Relaxed structures: Fm-3m CaF2(111) on Fm-3m HgF2(111)

1 cell of CaF2(111) on 1 of HgF2(111), with [01-1] along [10-1]; the film is strained by +2.1% and +2.1% in the plane and −2.0% along its normal. The learned potential PET-MAD placed the film on the substrate, for up to three pairs of terminations. DFT then relaxed up to 6 Å on each side of the interface, with the rest of the substrate held and the rest of the film rigid, and the same atoms of each slab alone.

The strained slab of Fm-3m CaF2(111) alone (6 Ca and 12 F atoms), relaxed in r2SCAN+rVV10:
18
Lattice="3.9174 0 0 -1.9587 3.3925 0 0 0 30.24" pbc="T T F"
F -1.954 3.388 6.681
Ca 1.96 1.122 7.45
F 0.004 2.254 8.211
F 1.96 1.125 9.758
Ca 0 2.255 10.51
F 1.958 3.384 11.259
F -0.002 2.254 12.838
Ca 1.957 3.385 13.585
F 1.957 1.123 14.332
F 1.957 3.385 15.908
Ca 1.957 1.123 16.655
F -0.002 2.254 17.401
F 1.959 1.123 18.98
Ca -0.002 2.252 19.73
F 1.958 3.387 20.482
F 0.002 2.258 22.029
Ca 1.961 3.386 22.789
F 1.958 1.129 23.559
